Relaxed structures from a DFT study of an adlayer of OH on Si-terminated NiSi2(111)

They can include metastable forms and reference structures, such as a clean host or a free molecule. Learned potentials proposed many of the starting structures, and made any amorphous part.

A slab (H15Ni36O15Si72), relaxed in rev-vdW-DF2 with the first 54 atoms held:
138
Lattice="11.5344 0 0 -5.7672 9.9891 0 0 0 27.5" pbc="T T F"
Si 0 2.22 6
Si 3.845 2.22 6
Si 7.69 2.22 6
Si -1.922 5.55 6
Si 1.922 5.55 6
Si 5.767 5.55 6
Si -3.845 8.879 6
Si 0 8.879 6
Si 3.845 8.879 6
Ni 1.922 1.11 6.785
Ni 5.767 1.11 6.785
Ni 9.612 1.11 6.785
Ni 0 4.44 6.785
Ni 3.845 4.44 6.785
Ni 7.69 4.44 6.785
Ni -1.922 7.769 6.785
Ni 1.922 7.769 6.785
Ni 5.767 7.769 6.785
Si 0 0 7.57
Si 3.845 0 7.57
Si 7.69 0 7.57
Si -1.922 3.33 7.57
Si 1.922 3.33 7.57
Si 5.767 3.33 7.57
Si -3.845 6.659 7.57
Si 0 6.659 7.57
Si 3.845 6.659 7.57
Si 1.922 1.11 9.139
Si 5.767 1.11 9.139
Si 9.612 1.11 9.139
Si 0 4.44 9.139
Si 3.845 4.44 9.139
Si 7.69 4.44 9.139
Si -1.922 7.769 9.139
Si 1.922 7.769 9.139
Si 5.767 7.769 9.139
Ni 0 0 9.924
Ni 3.845 0 9.924
Ni 7.69 0 9.924
Ni -1.922 3.33 9.924
Ni 1.922 3.33 9.924
Ni 5.767 3.33 9.924
Ni -3.845 6.659 9.924
Ni 0 6.659 9.924
Ni 3.845 6.659 9.924
Si 0 2.22 10.709
Si 3.845 2.22 10.709
Si 7.69 2.22 10.709
Si -1.922 5.55 10.709
Si 1.922 5.55 10.709
Si 5.767 5.55 10.709
Si -3.845 8.879 10.709
Si 0 8.879 10.709
Si 3.845 8.879 10.709
Si 0.017 0.013 12.288
Si -1.901 3.292 12.268
Si 1.952 3.327 12.282
Si 5.787 3.31 12.307
Si -3.829 6.642 12.267
Si 0.037 6.633 12.303
Si 3.87 6.655 12.276
Si -1.868 9.969 12.278
Si 1.962 9.97 12.274
Ni -1.93 5.489 13.018
Ni -3.819 8.875 13.01
Ni 3.87 8.868 13.048
Ni 0.025 2.245 13.082
Ni 3.846 2.18 13.053
Ni 7.732 2.187 13.056
Ni 1.977 5.539 13.071
Ni 5.792 5.563 13.062
Ni 0.071 8.867 13.077
Si -1.892 7.743 13.699
Si 1.938 1.099 13.873
Si 5.81 1.08 13.875
Si 9.646 1.091 13.917
Si 3.89 4.41 13.909
Si 7.702 4.399 13.871
Si 0.034 4.46 13.879
Si 5.796 7.774 13.869
Si 1.984 7.753 13.964
Si 3.96 2.17 15.432
Si -1.875 5.5 15.388
Si 5.848 5.519 15.441
Si 3.928 8.827 15.428
Si -3.842 8.907 15.39
Si 7.764 2.142 15.459
Si 0.069 2.188 15.467
Si 2.005 5.514 15.48
Si 0.109 8.722 15.554
Ni -1.917 7.725 15.887
Ni 5.854 1.002 16.114
Ni 2.003 1.137 16.142
Ni 0.055 4.409 16.148
Ni 7.738 4.379 16.115
Ni 5.841 7.737 16.131
Ni 9.754 1.019 16.218
Ni 4.022 4.34 16.211
Ni 2.038 7.674 16.31
Si -3.703 6.682 16.807
Si -1.871 9.82 16.751
Si -1.854 3.238 16.881
Si 2.057 3.377 16.889
Si 3.966 6.53 16.942
Si 2.062 9.924 16.967
H -1.037 6.293 17.537
Si 10.97 0.314 18.001
O 5.559 1.904 18.001
Si 5.216 3.599 18.008
O -0.276 5.811 17.961
O 5.7 8.68 17.977
O 1.053 0.922 18.122
O 6.806 4.213 18.055
Si 0.974 6.957 18.215
H 6.341 1.556 18.514
O 9.502 3.468 18.548
O -3.556 6.716 18.466
H 5.161 8.036 18.531
O -1.96 9.816 18.454
H 1.654 0.298 18.591
O 7.608 0.28 18.628
O 1.939 3.406 18.597
H 7.502 3.839 18.644
O 4.348 6.662 18.583
H 4.226 0.657 18.779
H 1.403 2.629 18.884
H -1.559 4.27 18.858
H 7.234 6.303 18.946
H -0.586 8.511 18.978
H 3.548 6.438 19.14
H 1.309 9.528 19.052
H 1.778 5.117 19.246
O 0.309 8.155 19.19
O 1.902 6.095 19.313
O 10.37 0.534 19.519
H 9.403 0.68 19.531
H 3.702 3.718 19.617
O 4.671 3.821 19.555

A slab (H15Ni36O15Si72), relaxed in rev-vdW-DF2 with the first 54 atoms held:
138
Lattice="11.5344 0 0 -5.7672 9.9891 0 0 0 27.5" pbc="T T F"
Si 0 2.22 6
Si 3.845 2.22 6
Si 7.69 2.22 6
Si -1.922 5.55 6
Si 1.922 5.55 6
Si 5.767 5.55 6
Si -3.845 8.879 6
Si 0 8.879 6
Si 3.845 8.879 6
Ni 1.922 1.11 6.785
Ni 5.767 1.11 6.785
Ni 9.612 1.11 6.785
Ni 0 4.44 6.785
Ni 3.845 4.44 6.785
Ni 7.69 4.44 6.785
Ni -1.922 7.769 6.785
Ni 1.922 7.769 6.785
Ni 5.767 7.769 6.785
Si 0 0 7.57
Si 3.845 0 7.57
Si 7.69 0 7.57
Si -1.922 3.33 7.57
Si 1.922 3.33 7.57
Si 5.767 3.33 7.57
Si -3.845 6.659 7.57
Si 0 6.659 7.57
Si 3.845 6.659 7.57
Si 1.922 1.11 9.139
Si 5.767 1.11 9.139
Si 9.612 1.11 9.139
Si 0 4.44 9.139
Si 3.845 4.44 9.139
Si 7.69 4.44 9.139
Si -1.922 7.769 9.139
Si 1.922 7.769 9.139
Si 5.767 7.769 9.139
Ni 0 0 9.924
Ni 3.845 0 9.924
Ni 7.69 0 9.924
Ni -1.922 3.33 9.924
Ni 1.922 3.33 9.924
Ni 5.767 3.33 9.924
Ni -3.845 6.659 9.924
Ni 0 6.659 9.924
Ni 3.845 6.659 9.924
Si 0 2.22 10.709
Si 3.845 2.22 10.709
Si 7.69 2.22 10.709
Si -1.922 5.55 10.709
Si 1.922 5.55 10.709
Si 5.767 5.55 10.709
Si -3.845 8.879 10.709
Si 0 8.879 10.709
Si 3.845 8.879 10.709
Si -1.904 3.311 12.268
Si 1.938 3.329 12.269
Si 5.787 3.32 12.3
Si -3.815 6.645 12.271
Si 3.872 6.643 12.272
Si 0.015 6.651 12.3
Si -5.751 9.98 12.3
Si -1.904 9.972 12.27
Si 1.953 9.973 12.271
Ni 3.833 2.197 13.04
Ni 0.024 8.898 13.05
Ni 0.017 2.241 13.06
Ni 7.728 2.191 13.063
Ni -1.919 5.512 13.061
Ni 1.955 5.539 13.058
Ni 5.801 5.563 13.06
Ni 3.853 8.848 13.062
Ni -3.811 8.854 13.056
Si 1.928 1.088 13.838
Si 5.782 1.114 13.85
Si 9.65 1.085 13.898
Si 0.032 4.439 13.89
Si 3.879 4.427 13.866
Si 7.712 4.41 13.88
Si -1.887 7.744 13.868
Si 1.94 7.758 13.883
Si 5.798 7.762 13.885
Si 0.085 2.182 15.436
Si 3.921 2.196 15.403
Si 7.73 2.169 15.447
Si -1.83 5.489 15.435
Si 1.98 5.542 15.444
Si 5.875 5.485 15.434
Si -3.799 8.848 15.447
Si 0.076 8.823 15.417
Si 3.956 8.832 15.437
Ni 5.781 1.038 16.113
Ni 2.01 1.096 16.089
Ni 4.008 4.366 16.146
Ni -1.766 7.668 16.147
Ni 9.779 1.009 16.192
Ni 0.09 4.392 16.166
Ni 7.789 4.383 16.151
Ni 5.851 7.686 16.167
Ni 2.018 7.797 16.16
Si 3.882 6.543 16.838
Si -1.892 9.845 16.825
Si 7.775 0.073 16.888
Si 9.675 3.193 16.867
Si 2.091 3.345 16.861
Si -3.694 6.664 16.872
Si -0.572 6.987 17.932
Si 10.923 0.275 17.967
Si 5.188 3.694 17.95
O 1.023 7.58 17.999
O 5.407 2.003 18.106
O 6.809 4.125 18.085
O -0.187 5.353 18.1
O 0.982 0.858 18.183
O 5.545 8.638 18.196
O 7.517 0.356 18.54
H 6.239 1.68 18.547
O 3.766 6.72 18.541
O -2.076 9.926 18.532
H 1.642 0.235 18.567
O 2.08 3.27 18.555
O -1.829 3.401 18.554
H -0.796 4.73 18.585
H 7.082 4.952 18.575
O 7.714 6.51 18.556
H 1.64 7.171 18.643
H 4.871 8.011 18.583
H 4.143 0.764 18.826
H 1.543 2.488 18.822
H 4.063 5.896 19.024
H -2.988 6.744 19.046
H 8.351 0.476 19.053
H 9.814 2.569 19.069
O 10.134 0.738 19.426
H 3.587 3.907 19.435
O 4.527 4.218 19.412
O -1.295 7.34 19.41
H -1.56 8.291 19.411
H 10.545 0.44 20.258

A slab (H15Ni36O15Si72), relaxed in rev-vdW-DF2 with the first 54 atoms held:
138
Lattice="11.5344 0 0 -5.7672 9.9891 0 0 0 27.5" pbc="T T F"
Si 0 2.22 6
Si 3.845 2.22 6
Si 7.69 2.22 6
Si -1.922 5.55 6
Si 1.922 5.55 6
Si 5.767 5.55 6
Si -3.845 8.879 6
Si 0 8.879 6
Si 3.845 8.879 6
Ni 1.922 1.11 6.785
Ni 5.767 1.11 6.785
Ni 9.612 1.11 6.785
Ni 0 4.44 6.785
Ni 3.845 4.44 6.785
Ni 7.69 4.44 6.785
Ni -1.922 7.769 6.785
Ni 1.922 7.769 6.785
Ni 5.767 7.769 6.785
Si 0 0 7.57
Si 3.845 0 7.57
Si 7.69 0 7.57
Si -1.922 3.33 7.57
Si 1.922 3.33 7.57
Si 5.767 3.33 7.57
Si -3.845 6.659 7.57
Si 0 6.659 7.57
Si 3.845 6.659 7.57
Si 1.922 1.11 9.139
Si 5.767 1.11 9.139
Si 9.612 1.11 9.139
Si 0 4.44 9.139
Si 3.845 4.44 9.139
Si 7.69 4.44 9.139
Si -1.922 7.769 9.139
Si 1.922 7.769 9.139
Si 5.767 7.769 9.139
Ni 0 0 9.924
Ni 3.845 0 9.924
Ni 7.69 0 9.924
Ni -1.922 3.33 9.924
Ni 1.922 3.33 9.924
Ni 5.767 3.33 9.924
Ni -3.845 6.659 9.924
Ni 0 6.659 9.924
Ni 3.845 6.659 9.924
Si 0 2.22 10.709
Si 3.845 2.22 10.709
Si 7.69 2.22 10.709
Si -1.922 5.55 10.709
Si 1.922 5.55 10.709
Si 5.767 5.55 10.709
Si -3.845 8.879 10.709
Si 0 8.879 10.709
Si 3.845 8.879 10.709
Si 0.015 0.008 12.288
Si 1.946 3.323 12.281
Si 5.788 3.312 12.305
Si 9.628 3.299 12.269
Si -3.825 6.637 12.268
Si 0.035 6.633 12.302
Si 3.869 6.656 12.272
Si -1.865 9.965 12.277
Si 1.964 9.975 12.272
Ni 3.845 2.177 13.048
Ni -1.926 5.494 13.041
Ni -3.813 8.868 13.009
Ni 0.013 2.242 13.079
Ni 7.73 2.192 13.056
Ni 1.975 5.535 13.061
Ni 5.792 5.564 13.057
Ni 0.075 8.867 13.08
Ni 3.865 8.869 13.056
Si -1.887 7.743 13.707
Si 1.927 1.096 13.841
Si 5.813 1.082 13.87
Si 9.637 1.092 13.931
Si 3.892 4.411 13.891
Si 7.706 4.404 13.873
Si 0.029 4.456 13.882
Si 5.796 7.772 13.863
Si 1.984 7.748 13.964
Si 3.964 2.167 15.416
Si 2.004 5.507 15.448
Si 5.846 5.519 15.433
Si 3.926 8.825 15.437
Si -3.846 8.905 15.385
Si 7.75 2.149 15.46
Si 0.045 2.189 15.462
Si -1.86 5.523 15.452
Si 0.115 8.723 15.55
Ni -1.907 7.748 15.894
Ni 5.85 1 16.114
Ni 1.982 1.14 16.098
Ni 0.051 4.425 16.143
Ni 7.728 4.381 16.112
Ni 5.846 7.735 16.12
Ni 9.731 1.02 16.241
Ni 4.018 4.335 16.19
Ni 2.035 7.655 16.316
Si -1.895 9.859 16.715
Si 2.059 3.356 16.828
Si -3.693 6.675 16.803
Si -1.872 3.25 16.88
Si 3.97 6.516 16.934
Si 2.042 9.911 16.973
Si 10.954 0.303 18.015
O 5.537 1.906 18.009
Si 5.169 3.599 18.01
O 5.72 8.679 17.964
O 6.755 4.222 18.083
O 0.11 5.502 18.083
O 1.019 0.939 18.162
Si 0.965 6.997 18.21
O -2.064 9.863 18.413
H 6.314 1.566 18.528
O 1.839 3.42 18.524
O 9.486 3.512 18.546
O -3.544 6.702 18.463
H 5.191 8.01 18.501
O 7.547 0.223 18.648
H 1.653 0.308 18.578
H 7.451 3.818 18.649
H 0.637 4.809 18.566
O 4.389 6.637 18.568
H 4.172 0.665 18.766
H 1.407 2.564 18.782
H -1.724 4.405 18.795
H -0.862 8.405 18.776
H 7.232 6.297 18.927
H 1.172 9.521 19.028
O 0.016 8.075 19.073
H 3.582 6.602 19.161
O 10.317 0.468 19.529
H 9.346 0.586 19.522
H 3.573 3.841 19.523
O 4.551 3.795 19.531
O 1.999 6.615 19.513
H 1.613 6.803 20.386

A slab (H15Ni36O15Si72), relaxed in rev-vdW-DF2 with the first 54 atoms held:
138
Lattice="11.5344 0 0 -5.7672 9.9891 0 0 0 27.5" pbc="T T F"
Si 0 2.22 6
Si 3.845 2.22 6
Si 7.69 2.22 6
Si -1.922 5.55 6
Si 1.922 5.55 6
Si 5.767 5.55 6
Si -3.845 8.879 6
Si 0 8.879 6
Si 3.845 8.879 6
Ni 1.922 1.11 6.785
Ni 5.767 1.11 6.785
Ni 9.612 1.11 6.785
Ni 0 4.44 6.785
Ni 3.845 4.44 6.785
Ni 7.69 4.44 6.785
Ni -1.922 7.769 6.785
Ni 1.922 7.769 6.785
Ni 5.767 7.769 6.785
Si 0 0 7.57
Si 3.845 0 7.57
Si 7.69 0 7.57
Si -1.922 3.33 7.57
Si 1.922 3.33 7.57
Si 5.767 3.33 7.57
Si -3.845 6.659 7.57
Si 0 6.659 7.57
Si 3.845 6.659 7.57
Si 1.922 1.11 9.139
Si 5.767 1.11 9.139
Si 9.612 1.11 9.139
Si 0 4.44 9.139
Si 3.845 4.44 9.139
Si 7.69 4.44 9.139
Si -1.922 7.769 9.139
Si 1.922 7.769 9.139
Si 5.767 7.769 9.139
Ni 0 0 9.924
Ni 3.845 0 9.924
Ni 7.69 0 9.924
Ni -1.922 3.33 9.924
Ni 1.922 3.33 9.924
Ni 5.767 3.33 9.924
Ni -3.845 6.659 9.924
Ni 0 6.659 9.924
Ni 3.845 6.659 9.924
Si 0 2.22 10.709
Si 3.845 2.22 10.709
Si 7.69 2.22 10.709
Si -1.922 5.55 10.709
Si 1.922 5.55 10.709
Si 5.767 5.55 10.709
Si -3.845 8.879 10.709
Si 0 8.879 10.709
Si 3.845 8.879 10.709
Si -1.901 3.303 12.271
Si 1.952 3.326 12.269
Si 5.79 3.321 12.303
Si -3.818 6.641 12.271
Si 0.012 6.65 12.3
Si 3.87 6.654 12.274
Si -5.747 9.984 12.299
Si -1.901 9.974 12.267
Si 1.947 9.984 12.268
Ni 1.957 5.541 13.048
Ni 0.022 8.902 13.047
Ni 0.033 2.238 13.06
Ni 3.848 2.19 13.053
Ni 7.726 2.195 13.075
Ni -1.924 5.503 13.056
Ni 5.795 5.568 13.061
Ni -3.807 8.851 13.052
Ni 3.846 8.87 13.058
Si 1.943 1.081 13.851
Si 5.796 1.108 13.894
Si 9.655 1.099 13.911
Si 0.034 4.438 13.879
Si 3.875 4.425 13.861
Si 7.701 4.413 13.896
Si -1.887 7.74 13.856
Si 1.941 7.762 13.864
Si 5.785 7.777 13.859
Si 0.115 2.165 15.434
Si 3.947 2.175 15.418
Si -1.832 5.486 15.425
Si 1.97 5.542 15.427
Si 5.851 5.491 15.441
Si -3.804 8.823 15.435
Si 0.079 8.832 15.41
Si 3.923 8.866 15.441
Si 7.747 2.179 15.47
Ni 2.032 1.06 16.11
Ni 3.983 4.365 16.141
Ni -1.765 7.652 16.128
Ni 5.8 7.7 16.122
Ni 1.999 7.782 16.124
Ni 5.828 1.028 16.188
Ni 9.812 1.042 16.209
Ni 0.078 4.375 16.16
Ni 7.777 4.425 16.181
Si 2.062 3.342 16.833
Si 3.876 6.547 16.837
Si -1.871 9.822 16.824
Si 7.834 0.049 16.946
Si 9.667 3.231 16.866
Si -3.743 6.697 16.879
Si 5.089 3.656 17.949
Si -0.572 6.97 17.909
Si 11.011 0.359 18.011
O 1.006 7.582 17.952
O 5.385 2 18.14
O 6.768 4.038 18.071
O -0.135 5.339 18.074
O 1.125 0.781 18.172
O 5.459 8.666 18.18
O 1.899 3.195 18.521
H 7.158 3.238 18.481
O 3.708 6.639 18.54
O -3.946 6.938 18.546
O -2.013 9.943 18.544
O 7.741 0.088 18.605
H 4.751 1.395 18.607
H 1.318 1.697 18.55
O -1.919 3.4 18.611
H -0.669 4.719 18.624
H 1.63 7.233 18.625
H 6.287 8.325 18.608
H 2.804 0.137 18.746
H 4.199 7.442 18.838
H 8.931 4.032 18.91
H 2.697 3.49 19.039
H -3.085 7.021 19.028
H 8.588 0.293 19.07
O 4.369 4.069 19.409
H 4.132 5.03 19.393
O -1.27 7.292 19.407
O 10.319 0.782 19.485
H 10.061 1.732 19.493
H -1.448 8.258 19.477

A slab (H18Ni36O18Si72), relaxed in rev-vdW-DF2 with the first 54 atoms held:
144
Lattice="11.5344 0 0 -5.7672 9.9891 0 0 0 27.5" pbc="T T F"
Si 0 2.22 6
Si 3.845 2.22 6
Si 7.69 2.22 6
Si -1.922 5.55 6
Si 1.922 5.55 6
Si 5.767 5.55 6
Si -3.845 8.879 6
Si 0 8.879 6
Si 3.845 8.879 6
Ni 1.922 1.11 6.785
Ni 5.767 1.11 6.785
Ni 9.612 1.11 6.785
Ni 0 4.44 6.785
Ni 3.845 4.44 6.785
Ni 7.69 4.44 6.785
Ni -1.922 7.769 6.785
Ni 1.922 7.769 6.785
Ni 5.767 7.769 6.785
Si 0 0 7.57
Si 3.845 0 7.57
Si 7.69 0 7.57
Si -1.922 3.33 7.57
Si 1.922 3.33 7.57
Si 5.767 3.33 7.57
Si -3.845 6.659 7.57
Si 0 6.659 7.57
Si 3.845 6.659 7.57
Si 1.922 1.11 9.139
Si 5.767 1.11 9.139
Si 9.612 1.11 9.139
Si 0 4.44 9.139
Si 3.845 4.44 9.139
Si 7.69 4.44 9.139
Si -1.922 7.769 9.139
Si 1.922 7.769 9.139
Si 5.767 7.769 9.139
Ni 0 0 9.924
Ni 3.845 0 9.924
Ni 7.69 0 9.924
Ni -1.922 3.33 9.924
Ni 1.922 3.33 9.924
Ni 5.767 3.33 9.924
Ni -3.845 6.659 9.924
Ni 0 6.659 9.924
Ni 3.845 6.659 9.924
Si 0 2.22 10.709
Si 3.845 2.22 10.709
Si 7.69 2.22 10.709
Si -1.922 5.55 10.709
Si 1.922 5.55 10.709
Si 5.767 5.55 10.709
Si -3.845 8.879 10.709
Si 0 8.879 10.709
Si 3.845 8.879 10.709
Si 0.024 0.002 12.287
Si -1.87 3.308 12.281
Si 1.961 3.321 12.285
Si 5.783 3.308 12.306
Si 3.881 6.639 12.261
Si -3.846 6.665 12.295
Si 0.012 6.673 12.277
Si -1.9 9.982 12.279
Si 1.941 9.97 12.277
Ni 7.739 2.206 13.006
Ni -1.919 5.525 13
Ni 1.942 5.582 12.998
Ni 3.859 8.831 13.025
Ni 0.077 2.217 13.103
Ni 3.865 2.178 13.093
Ni 5.786 5.531 13.093
Ni -3.833 8.915 13.069
Ni 0.032 8.889 13.088
Si 9.682 1.085 13.822
Si -1.915 7.767 13.833
Si 0.011 4.449 13.852
Si 3.824 4.436 13.858
Si 7.715 4.411 13.915
Si 5.789 7.752 13.912
Si 5.808 1.118 13.973
Si 1.943 7.779 13.983
Si 1.967 1.121 14.096
Si 7.761 2.174 15.338
Si 1.858 5.621 15.344
Si -1.957 5.573 15.366
Si 3.878 8.841 15.404
Si 3.92 2.218 15.536
Si 5.736 5.411 15.511
Si 0.029 8.88 15.485
Si -3.886 8.954 15.464
Si 0.117 2.234 15.563
Ni 9.689 1.101 16.008
Ni -1.934 7.825 16.036
Ni -0.011 4.518 16.062
Ni 3.698 4.454 16.066
Ni 7.697 4.321 16.217
Ni 5.875 7.633 16.155
Ni 5.946 1.156 16.298
Ni 1.853 7.773 16.363
Ni 1.94 1.085 16.59
Si -1.851 3.342 16.82
Si 3.837 6.654 16.834
Si 4.014 0.003 16.921
Si 7.468 6.224 17.383
Si 1.651 9.76 17.548
O 8.916 0.539 17.726
Si 6.537 2.922 17.736
O -2.787 7.266 17.78
O 3.153 3.934 17.941
O 0.382 5.234 17.892
O 5.803 8.603 17.93
Si 0.861 6.807 18.215
Si 0.792 0.064 18.348
Si 2.328 2.535 18.325
H 4.115 3.939 18.379
H -1.991 7.045 18.378
H 9.615 0.489 18.459
O -1.674 3.263 18.473
O 4.158 6.702 18.484
H 5.135 8.127 18.501
H 0.491 4.497 18.567
O -1.566 9.726 18.588
O 5.457 3.829 18.71
H 9.003 2.973 18.896
H 5.837 4.741 18.914
O -0.546 7.363 18.935
O 6.889 5.961 18.96
H 3.321 6.633 19.047
H -0.651 8.348 19.004
H 4.219 0.618 19.054
O 11.025 0.797 19.117
H -0.505 1.784 19.132
O 7.445 2.408 19.153
O 1.003 3.119 19.235
O 1.279 9.542 19.183
H -3.15 9.293 19.363
H 6.738 6.773 19.479
H 7.112 0.433 19.615
O 3.277 1.966 19.622
O 1.844 6.599 19.601
O -4.032 9.617 19.667
H 7.052 2.896 19.902
H 2.748 1.279 20.091
H 1.3 3.395 20.123
H 1.73 7.377 20.18

A slab (H18Ni36O18Si72), relaxed in rev-vdW-DF2 with the first 54 atoms held:
144
Lattice="11.5344 0 0 -5.7672 9.9891 0 0 0 27.5" pbc="T T F"
Si 0 2.22 6
Si 3.845 2.22 6
Si 7.69 2.22 6
Si -1.922 5.55 6
Si 1.922 5.55 6
Si 5.767 5.55 6
Si -3.845 8.879 6
Si 0 8.879 6
Si 3.845 8.879 6
Ni 1.922 1.11 6.785
Ni 5.767 1.11 6.785
Ni 9.612 1.11 6.785
Ni 0 4.44 6.785
Ni 3.845 4.44 6.785
Ni 7.69 4.44 6.785
Ni -1.922 7.769 6.785
Ni 1.922 7.769 6.785
Ni 5.767 7.769 6.785
Si 0 0 7.57
Si 3.845 0 7.57
Si 7.69 0 7.57
Si -1.922 3.33 7.57
Si 1.922 3.33 7.57
Si 5.767 3.33 7.57
Si -3.845 6.659 7.57
Si 0 6.659 7.57
Si 3.845 6.659 7.57
Si 1.922 1.11 9.139
Si 5.767 1.11 9.139
Si 9.612 1.11 9.139
Si 0 4.44 9.139
Si 3.845 4.44 9.139
Si 7.69 4.44 9.139
Si -1.922 7.769 9.139
Si 1.922 7.769 9.139
Si 5.767 7.769 9.139
Ni 0 0 9.924
Ni 3.845 0 9.924
Ni 7.69 0 9.924
Ni -1.922 3.33 9.924
Ni 1.922 3.33 9.924
Ni 5.767 3.33 9.924
Ni -3.845 6.659 9.924
Ni 0 6.659 9.924
Ni 3.845 6.659 9.924
Si 0 2.22 10.709
Si 3.845 2.22 10.709
Si 7.69 2.22 10.709
Si -1.922 5.55 10.709
Si 1.922 5.55 10.709
Si 5.767 5.55 10.709
Si -3.845 8.879 10.709
Si 0 8.879 10.709
Si 3.845 8.879 10.709
Si 0.024 0.005 12.29
Si -1.863 3.308 12.283
Si 1.965 3.317 12.288
Si 5.78 3.307 12.307
Si 3.881 6.646 12.254
Si -3.849 6.666 12.293
Si 0.019 6.671 12.272
Si -1.903 9.984 12.284
Si 1.938 9.973 12.277
Ni 7.742 2.207 12.999
Ni -1.913 5.535 12.992
Ni 1.958 5.581 13
Ni 3.852 8.838 13.031
Ni 0.083 2.216 13.118
Ni 3.867 2.181 13.111
Ni 5.774 5.532 13.084
Ni -3.833 8.911 13.064
Ni 0.026 8.88 13.082
Si 9.687 1.09 13.841
Si 0.018 4.453 13.833
Si 3.826 4.423 13.901
Si 7.719 4.42 13.87
Si -1.921 7.77 13.852
Si 5.782 7.755 13.905
Si 5.811 1.111 13.955
Si 1.938 7.785 13.986
Si 1.975 1.109 14.119
Si 7.766 2.175 15.322
Si 1.879 5.632 15.326
Si -1.959 5.585 15.354
Si 3.863 8.853 15.412
Si 5.721 5.412 15.48
Si -3.896 8.916 15.452
Si 0.021 8.869 15.477
Si 0.152 2.238 15.598
Si 3.931 2.197 15.578
Ni 9.693 1.123 16.036
Ni -0.001 4.557 16.028
Ni 7.701 4.34 16.147
Ni 3.703 4.451 16.14
Ni 5.842 7.618 16.147
Ni -1.928 7.826 16.069
Ni 5.975 1.131 16.26
Ni 1.838 7.777 16.381
Ni 1.971 1.014 16.605
Si -1.837 3.374 16.782
Si 3.825 6.663 16.864
Si -1.709 9.983 16.97
Si 7.402 6.178 17.379
Si 1.674 9.816 17.521
Si 6.588 2.944 17.638
O 8.967 0.48 17.761
O -2.855 7.233 17.771
O 2.687 4.03 17.858
H 1.838 4.554 17.941
O 5.812 8.557 17.919
O 0.403 5.263 17.972
Si 0.808 6.916 18.25
Si 2.325 2.453 18.341
O -1.597 3.501 18.437
O 5.306 3.751 18.385
H -2.114 6.97 18.398
Si -4.936 9.978 18.369
H 9.704 0.514 18.486
O 4.128 6.733 18.516
H 5.147 8.087 18.501
H -0.215 4.786 18.59
O -1.496 9.787 18.671
H 5.614 4.593 18.817
H 9.091 3.239 18.908
O 6.819 5.879 18.931
O 7.534 2.608 19.016
O -0.631 7.34 18.994
H -0.887 8.296 19.031
H 4.085 0.733 19.096
O 11.032 0.718 19.109
H 4.362 2.793 19.148
H 3.291 6.723 19.079
H 0.241 9.846 19.229
O 1.221 9.766 19.165
H 7.472 1.685 19.348
H -0.291 1.65 19.364
O 3.628 2.114 19.354
O 1.1 2.758 19.468
H 6.719 6.667 19.495
H -3.095 9.353 19.469
O 1.806 6.756 19.629
O -4.03 9.546 19.689
H 1.702 7.528 20.216
H 1.466 2.84 20.367
